Relaxed structures from a DFT study of interstitial Fe at the 90° Shockley partial in Si (Fd-3m)

They can include metastable forms and reference structures, such as a clean host or a free molecule. Learned potentials proposed many of the starting structures, and made any amorphous part.

The defect in the dipole's cell (FeSi576, charge -2, net moment 2 μB), relaxed in r2SCAN:
577
Lattice="18.8433 -18.9121 -0.0004 21.0148 18.9121 -0.0003 0 0 15.3992" pbc="T T T"
Si 16.453 -12.995 0.049
Si 23.087 -12.986 0.045
Si 18.668 -12.205 0.041
Si 25.259 -12.148 0.037
Si 11.915 -9.889 0.035
Si 18.633 -9.846 -0.001
Si 14.153 -9.07 0.002
Si 9.706 -5.794 0.048
Si 30.689 5.672 0.043
Si 26.257 9.053 0.001
Si 28.497 9.846 0.033
Si 15.166 12.173 0.029
Si 21.755 12.213 0.038
Si 17.34 13.006 0.039
Si 23.971 13 0.048
Si 21.013 -16.15 0.103
Si 16.554 -15.354 0.091
Si 7.478 -6.665 0.052
Si 9.699 -3.377 0.068
Si 31.772 -2.829 0.097
Si 5.071 -2.749 0.108
Si 35.358 2.754 0.112
Si 8.652 2.898 0.129
Si 30.77 3.196 0.094
Si 4.345 3.572 0.102
Si 32.915 6.609 0.054
Si 17.24 15.36 0.091
Si 23.873 15.36 0.091
Si 19.418 16.164 0.098
Si 37.941 -0.391 0.185
Si 2.484 0.404 0.191
Si 4.741 -0.392 0.257
Si 35.682 0.4 0.255
Si 31.28 -0.552 0.523
Si 9.097 0.618 0.529
Si 11.364 0.624 1.432
Si 29.008 -0.525 1.511
Si 15.745 -0.401 1.695
Si 24.63 0.415 1.728
Si 26.368 -5.905 1.846
Si 26.436 -3.565 1.81
Si 13.148 -3.482 1.825
Si 19.891 -3.542 1.83
Si 28.643 -2.838 1.782
Si 15.445 -2.746 1.821
Si 22.124 -2.733 1.821
Si 22.383 -0.382 1.773
Si 18.002 0.393 1.758
Si 18.29 2.741 1.815
Si 24.974 2.757 1.825
Si 11.781 2.908 1.785
Si 27.275 3.494 1.843
Si 13.995 3.595 1.803
Si 20.523 3.552 1.828
Si 14.056 5.935 1.842
Si 15.291 -9.845 1.931
Si 21.947 -9.84 1.919
Si 28.521 -9.788 1.864
Si 17.521 -9.057 1.919
Si 24.142 -9.028 1.908
Si 30.734 -6.769 1.856
Si 17.553 -6.695 1.877
Si 24.163 -6.683 1.868
Si 13.081 -5.863 1.88
Si 19.784 -5.9 1.868
Si 20.634 5.91 1.866
Si 27.332 5.868 1.891
Si 29.598 6.596 1.946
Si 16.263 6.703 1.863
Si 22.866 6.703 1.876
Si 9.689 6.806 1.86
Si 16.282 9.048 1.902
Si 22.901 9.065 1.916
Si 11.904 9.824 1.862
Si 25.133 9.848 1.929
Si 18.479 9.856 1.914
Si 17.699 -16.143 2.025
Si 19.895 -15.349 2.02
Si 13.091 -13.027 1.984
Si 19.788 -12.993 1.972
Si 15.315 -12.214 1.968
Si 21.985 -12.195 1.964
Si 10.811 -9.039 1.958
Si 10.826 -6.633 1.96
Si 32.911 -5.957 1.952
Si 6.323 -5.89 1.981
Si 32.85 -3.62 2.009
Si 6.251 -3.516 2.019
Si 34.993 -2.759 2.032
Si 8.47 -2.65 2.029
Si 5.444 2.771 2.037
Si 34.221 3.52 2.047
Si 7.572 3.665 2.04
Si 7.511 5.998 1.968
Si 29.613 9.008 1.954
Si 18.441 12.211 1.957
Si 25.11 12.219 1.966
Si 20.64 13.005 1.968
Si 20.535 15.361 2.014
Si 22.733 16.154 2.023
Si 1.412 -0.398 2.108
Si 39.017 0.409 2.104
Si 32.024 2.646 2.058
Si 34.621 -0.418 2.203
Si 5.811 0.422 2.204
Si 8.09 -0.311 2.387
Si 32.343 0.307 2.39
Si 12.38 -0.308 3.426
Si 28.004 0.341 3.48
Si 25.724 -0.383 3.623
Si 14.672 0.402 3.597
Si 29.638 -3.727 3.724
Si 23.195 -3.523 3.75
Si 12.027 -2.651 3.742
Si 25.415 -2.73 3.727
Si 19.071 -0.401 3.694
Si 21.317 0.414 3.702
Si 15.002 2.747 3.72
Si 17.225 3.536 3.743
Si 10.777 3.759 3.735
Si 18.637 -9.841 3.849
Si 25.226 -9.818 3.837
Si 20.851 -9.045 3.839
Si 27.422 -9.04 3.792
Si 14.194 -6.674 3.811
Si 20.88 -6.687 3.798
Si 27.422 -6.72 3.773
Si 29.639 -6.034 3.77
Si 16.446 -5.905 3.798
Si 23.093 -5.879 3.788
Si 16.547 -3.544 3.753
Si 18.804 -2.752 3.752
Si 28.4 2.672 3.758
Si 21.606 2.763 3.752
Si 23.865 3.552 3.753
Si 17.329 5.892 3.782
Si 23.97 5.914 3.799
Si 10.782 6.066 3.773
Si 13.001 6.745 3.771
Si 19.542 6.7 3.795
Si 26.221 6.684 3.815
Si 13.001 9.067 3.788
Si 19.574 9.058 3.833
Si 15.198 9.843 3.828
Si 21.789 9.853 3.845
Si 16.458 -12.991 3.9
Si 23.086 -12.989 3.895
Si 18.672 -12.201 3.891
Si 25.258 -12.152 3.887
Si 11.928 -9.857 3.884
Si 14.165 -9.054 3.851
Si 7.479 -6.664 3.899
Si 9.707 -5.793 3.896
Si 9.699 -3.376 3.918
Si 30.742 3.375 3.912
Si 30.718 5.788 3.894
Si 32.948 6.657 3.901
Si 26.255 9.061 3.853
Si 28.498 9.846 3.877
Si 15.165 12.179 3.87
Si 21.757 12.212 3.886
Si 17.343 13.002 3.89
Si 23.972 13 3.896
Si 17.246 15.353 3.946
Si 23.876 15.36 3.939
Si 19.423 16.162 3.949
Si 21.013 -16.15 3.952
Si 16.578 -15.349 3.954
Si 31.771 -2.881 3.959
Si 5.073 -2.748 3.956
Si 37.951 -0.393 4.038
Si 2.49 0.404 4.037
Si 35.391 2.755 3.971
Si 8.651 2.898 3.978
Si 4.346 3.57 3.952
Si 4.745 -0.391 4.105
Si 35.694 0.397 4.101
Si 31.324 -0.606 4.366
Si 9.095 0.618 4.378
Si 29.06 -0.601 5.302
Si 11.362 0.624 5.281
Si 15.745 -0.399 5.548
Si 28.648 -2.888 5.637
Si 22.402 -0.379 5.618
Si 18.002 0.394 5.613
Si 24.658 0.416 5.567
Si 11.779 2.908 5.634
Si 28.52 -9.792 5.715
Si 30.734 -6.776 5.707
Si 17.555 -6.693 5.728
Si 24.163 -6.684 5.718
Si 13.083 -5.858 5.731
Si 19.787 -5.898 5.719
Si 26.369 -5.913 5.695
Si 26.431 -3.573 5.658
Si 13.149 -3.478 5.676
Si 19.895 -3.539 5.681
Si 15.446 -2.744 5.672
Si 22.128 -2.729 5.672
Si 18.288 2.743 5.667
Si 24.971 2.76 5.672
Si 27.273 3.495 5.684
Si 13.993 3.596 5.652
Si 20.52 3.553 5.68
Si 14.054 5.937 5.691
Si 20.632 5.912 5.717
Si 27.335 5.872 5.735
Si 16.262 6.701 5.709
Si 22.864 6.704 5.727
Si 9.689 6.803 5.711
Si 16.284 9.044 5.744
Si 11.904 9.818 5.713
Si 13.092 -13.022 5.832
Si 19.791 -12.991 5.823
Si 15.318 -12.213 5.819
Si 21.987 -12.194 5.814
Si 15.292 -9.842 5.781
Si 21.948 -9.839 5.769
Si 17.523 -9.056 5.769
Si 10.813 -9.029 5.809
Si 24.143 -9.029 5.758
Si 10.827 -6.625 5.811
Si 32.918 -5.98 5.805
Si 6.322 -5.888 5.83
Si 7.51 5.996 5.818
Si 29.597 6.627 5.807
Si 29.61 9.03 5.808
Si 22.9 9.067 5.767
Si 18.48 9.853 5.763
Si 25.13 9.854 5.781
Si 18.445 12.206 5.806
Si 25.108 12.223 5.817
Si 20.643 13.003 5.816
Si 17.715 -16.141 5.882
Si 19.907 -15.347 5.874
Si 32.856 -3.649 5.868
Si 6.25 -3.515 5.869
Si 34.988 -2.76 5.878
Si 8.47 -2.649 5.879
Si 39.036 0.411 5.948
Si 31.962 2.654 5.872
Si 5.443 2.769 5.888
Si 34.187 3.518 5.869
Si 7.571 3.663 5.891
Si 20.542 15.358 5.862
Si 22.739 16.152 5.872
Si 1.424 -0.399 5.955
Si 34.625 -0.412 6.048
Si 5.809 0.421 6.056
Si 8.089 -0.31 6.238
Si 32.339 0.314 6.217
Si 12.376 -0.306 7.276
Si 28.056 0.316 7.305
Si 14.667 0.404 7.445
Si 19.083 -0.399 7.544
Si 25.755 -0.385 7.458
Si 27.423 -9.04 7.643
Si 20.883 -6.685 7.649
Si 27.424 -6.719 7.625
Si 29.643 -6.041 7.624
Si 16.448 -5.904 7.648
Si 23.096 -5.877 7.639
Si 29.647 -3.736 7.589
Si 16.549 -3.542 7.603
Si 23.201 -3.521 7.6
Si 18.808 -2.749 7.603
Si 25.425 -2.729 7.578
Si 12.025 -2.649 7.593
Si 21.335 0.414 7.551
Si 14.999 2.748 7.569
Si 28.396 2.663 7.597
Si 21.61 2.764 7.6
Si 17.219 3.54 7.592
Si 23.869 3.555 7.603
Si 10.778 3.757 7.586
Si 17.325 5.897 7.633
Si 23.971 5.916 7.647
Si 10.782 6.064 7.624
Si 13 6.745 7.622
Si 19.539 6.702 7.645
Si 13 9.067 7.641
Si 16.459 -12.989 7.749
Si 23.086 -12.988 7.746
Si 18.674 -12.2 7.741
Si 25.258 -12.152 7.737
Si 11.929 -9.854 7.734
Si 18.638 -9.84 7.699
Si 25.226 -9.817 7.688
Si 14.166 -9.052 7.702
Si 20.852 -9.044 7.689
Si 14.196 -6.672 7.661
Si 9.706 -5.79 7.748
Si 30.717 5.794 7.743
Si 26.223 6.685 7.662
Si 19.572 9.06 7.685
Si 26.255 9.063 7.701
Si 15.204 9.825 7.675
Si 21.787 9.854 7.696
Si 28.494 9.859 7.731
Si 15.177 12.154 7.716
Si 21.755 12.213 7.738
Si 17.346 12.998 7.736
Si 23.971 13.001 7.749
Si 21.018 -16.151 7.806
Si 16.562 -15.349 7.793
Si 7.476 -6.656 7.751
Si 9.698 -3.374 7.769
Si 31.781 -2.888 7.807
Si 5.072 -2.75 7.809
Si 35.366 2.757 7.806
Si 8.651 2.898 7.829
Si 30.731 3.379 7.758
Si 4.349 3.571 7.804
Si 32.949 6.66 7.751
Si 17.252 15.35 7.787
Si 23.874 15.36 7.792
Si 19.427 16.16 7.792
Si 37.969 -0.392 7.874
Si 2.486 0.402 7.892
Si 35.722 0.404 7.931
Si 4.743 -0.393 7.958
Si 31.336 -0.608 8.192
Si 9.094 0.618 8.23
Si 11.362 0.624 9.133
Si 29.081 -0.591 9.171
Si 15.742 -0.399 9.393
Si 24.696 0.41 9.419
Si 26.372 -5.907 9.547
Si 26.441 -3.566 9.511
Si 13.147 -3.479 9.525
Si 19.9 -3.538 9.531
Si 28.66 -2.877 9.495
Si 15.443 -2.744 9.52
Si 22.136 -2.727 9.522
Si 22.427 -0.379 9.466
Si 17.998 0.396 9.455
Si 18.284 2.744 9.513
Si 24.973 2.757 9.52
Si 11.78 2.908 9.486
Si 27.27 3.49 9.528
Si 13.994 3.596 9.504
Si 20.515 3.555 9.524
Si 14.054 5.937 9.543
Si 15.293 -9.842 9.631
Si 21.948 -9.838 9.619
Si 28.521 -9.791 9.566
Si 17.524 -9.055 9.619
Si 24.144 -9.027 9.608
Si 30.734 -6.772 9.566
Si 17.557 -6.692 9.578
Si 24.166 -6.681 9.568
Si 32.929 -6.005 9.642
Si 13.082 -5.859 9.581
Si 19.789 -5.896 9.569
Si 20.632 5.912 9.565
Si 27.335 5.868 9.579
Si 16.262 6.703 9.564
Si 22.863 6.706 9.575
Si 9.689 6.804 9.561
Si 16.282 9.047 9.603
Si 22.9 9.067 9.617
Si 11.903 9.822 9.567
Si 18.479 9.856 9.616
Si 25.131 9.851 9.631
Si 17.7 -16.143 9.725
Si 19.897 -15.349 9.72
Si 13.092 -13.021 9.682
Si 19.789 -12.992 9.673
Si 15.318 -12.212 9.669
Si 21.986 -12.194 9.665
Si 10.812 -9.031 9.66
Si 10.826 -6.627 9.661
Si 6.322 -5.89 9.684
Si 32.883 -3.685 9.693
Si 6.25 -3.516 9.722
Si 34.999 -2.764 9.718
Si 8.47 -2.65 9.731
Si 31.962 2.656 9.711
Si 5.446 2.77 9.739
Si 34.182 3.52 9.719
Si 7.573 3.664 9.742
Si 7.511 5.996 9.669
Si 29.592 6.633 9.654
Si 29.608 9.033 9.656
Si 18.441 12.21 9.66
Si 25.109 12.221 9.668
Si 20.64 13.004 9.669
Si 20.535 15.36 9.715
Si 22.733 16.153 9.725
Si 1.413 -0.398 9.81
Si 39.018 0.408 9.807
Si 34.665 -0.411 9.868
Si 5.809 0.421 9.907
Si 32.407 0.321 9.994
Si 8.089 -0.311 10.09
Si 12.378 -0.308 11.127
Si 28.108 0.316 11.207
Si 25.789 -0.382 11.322
Si 14.67 0.403 11.296
Si 18.803 -2.751 11.448
Si 12.025 -2.651 11.443
Si 25.434 -2.721 11.432
Si 19.073 -0.401 11.383
Si 21.321 0.413 11.382
Si 15.002 2.747 11.42
Si 28.386 2.667 11.443
Si 21.599 2.763 11.442
Si 17.224 3.538 11.444
Si 23.853 3.552 11.443
Si 10.778 3.759 11.437
Si 18.637 -9.842 11.549
Si 25.228 -9.816 11.538
Si 20.852 -9.043 11.539
Si 27.423 -9.037 11.493
Si 14.194 -6.675 11.51
Si 20.884 -6.685 11.499
Si 27.427 -6.716 11.476
Si 29.639 -6.019 11.48
Si 16.445 -5.906 11.497
Si 23.099 -5.874 11.489
Si 29.653 -3.709 11.457
Si 16.546 -3.544 11.451
Si 23.209 -3.518 11.45
Si 17.328 5.895 11.484
Si 23.968 5.913 11.494
Si 10.782 6.065 11.475
Si 13.001 6.746 11.473
Si 19.541 6.701 11.496
Si 26.222 6.676 11.511
Si 13 9.069 11.493
Si 19.573 9.059 11.535
Si 15.2 9.837 11.533
Si 21.788 9.853 11.547
Si 16.557 -15.353 11.642
Si 16.454 -12.993 11.6
Si 23.086 -12.988 11.596
Si 18.67 -12.202 11.592
Si 25.258 -12.151 11.587
Si 11.927 -9.859 11.584
Si 14.163 -9.055 11.552
Si 7.478 -6.666 11.605
Si 9.706 -5.795 11.6
Si 9.698 -3.377 11.62
Si 31.818 -2.934 11.617
Si 30.717 3.39 11.588
Si 30.712 5.795 11.584
Si 32.945 6.655 11.601
Si 26.255 9.055 11.551
Si 28.497 9.844 11.588
Si 15.168 12.171 11.58
Si 21.755 12.213 11.588
Si 17.341 13.007 11.591
Si 23.971 13 11.599
Si 17.239 15.36 11.647
Si 23.873 15.36 11.642
Si 19.419 16.162 11.649
Si 21.012 -16.15 11.653
Si 5.071 -2.749 11.659
Si 37.943 -0.393 11.738
Si 2.485 0.403 11.742
Si 35.361 2.75 11.656
Si 8.652 2.898 11.679
Si 4.345 3.571 11.652
Si 4.741 -0.392 11.808
Si 35.681 0.393 11.805
Si 31.411 -0.66 11.892
Si 9.096 0.618 12.079
Si 11.363 0.624 12.982
Si 29.276 -0.465 13.069
Si 15.746 -0.401 13.244
Si 24.636 0.414 13.227
Si 28.695 -2.763 13.35
Si 22.386 -0.381 13.302
Si 18.004 0.393 13.305
Si 11.781 2.908 13.335
Si 28.521 -9.789 13.416
Si 30.732 -6.767 13.413
Si 17.552 -6.697 13.426
Si 24.178 -6.669 13.417
Si 13.08 -5.864 13.431
Si 19.783 -5.901 13.417
Si 26.387 -5.882 13.395
Si 13.147 -3.482 13.376
Si 19.89 -3.542 13.377
Si 26.484 -3.534 13.356
Si 15.444 -2.746 13.371
Si 22.123 -2.732 13.365
Si 18.289 2.742 13.366
Si 24.951 2.755 13.358
Si 27.238 3.473 13.366
Si 13.995 3.595 13.353
Si 20.523 3.552 13.377
Si 14.056 5.935 13.392
Si 20.634 5.91 13.416
Si 27.327 5.851 13.43
Si 16.263 6.703 13.414
Si 22.865 6.702 13.426
Si 9.689 6.805 13.411
Si 11.903 9.826 13.416
Si 13.08 -13.037 13.534
Si 19.79 -12.99 13.522
Si 15.308 -12.221 13.519
Si 21.988 -12.19 13.513
Si 15.287 -9.85 13.481
Si 21.952 -9.834 13.468
Si 17.518 -9.06 13.469
Si 10.809 -9.043 13.513
Si 24.149 -9.018 13.457
Si 10.825 -6.636 13.512
Si 32.915 -5.972 13.511
Si 6.322 -5.89 13.533
Si 31.95 2.646 13.505
Si 7.511 5.997 13.518
Si 29.591 6.589 13.517
Si 16.283 9.048 13.454
Si 29.61 9.003 13.514
Si 22.901 9.065 13.467
Si 25.132 9.848 13.481
Si 18.479 9.856 13.465
Si 18.441 12.21 13.509
Si 25.109 12.218 13.517
Si 20.639 13.005 13.519
Si 17.699 -16.142 13.574
Si 19.896 -15.347 13.569
Si 32.854 -3.642 13.572
Si 6.249 -3.516 13.571
Si 8.469 -2.65 13.58
Si 34.98 -2.742 13.581
Si 5.443 2.77 13.587
Si 34.173 3.503 13.565
Si 7.572 3.664 13.591
Si 20.535 15.361 13.565
Si 22.733 16.153 13.574
Si 1.411 -0.398 13.659
Si 39.017 0.409 13.655
Si 34.59 -0.394 13.76
Si 32.272 0.305 13.793
Si 5.809 0.422 13.756
Si 8.089 -0.311 13.939
Fe 29.977 0.937 14.82
Si 12.38 -0.308 14.976
Si 27.797 0.312 15.13
Si 14.671 0.402 15.145
Si 19.076 -0.403 15.238
Si 25.602 -0.436 15.156
Si 21.324 0.412 15.242
Si 27.425 -9.031 15.342
Si 20.873 -6.695 15.346
Si 27.428 -6.708 15.324
Si 29.642 -6.011 15.326
Si 16.441 -5.911 15.346
Si 23.084 -5.893 15.336
Si 29.646 -3.699 15.284
Si 16.545 -3.548 15.301
Si 23.176 -3.543 15.294
Si 18.803 -2.754 15.299
Si 25.395 -2.774 15.269
Si 12.026 -2.651 15.292
Si 28.283 2.614 15.295
Si 15.003 2.746 15.269
Si 21.61 2.761 15.3
Si 17.224 3.537 15.294
Si 23.87 3.55 15.302
Si 10.778 3.758 15.285
Si 17.328 5.894 15.334
Si 23.972 5.911 15.346
Si 10.783 6.065 15.323
Si 13.001 6.745 15.321
Si 19.542 6.7 15.345
Si 13.001 9.067 15.34
Si 25.229 -9.812 15.387
Si 20.847 -9.051 15.388
Si 14.189 -6.685 15.36
Si 26.226 6.673 15.363
Si 19.573 9.059 15.384
Si 15.2 9.839 15.383
Si 21.788 9.853 15.396
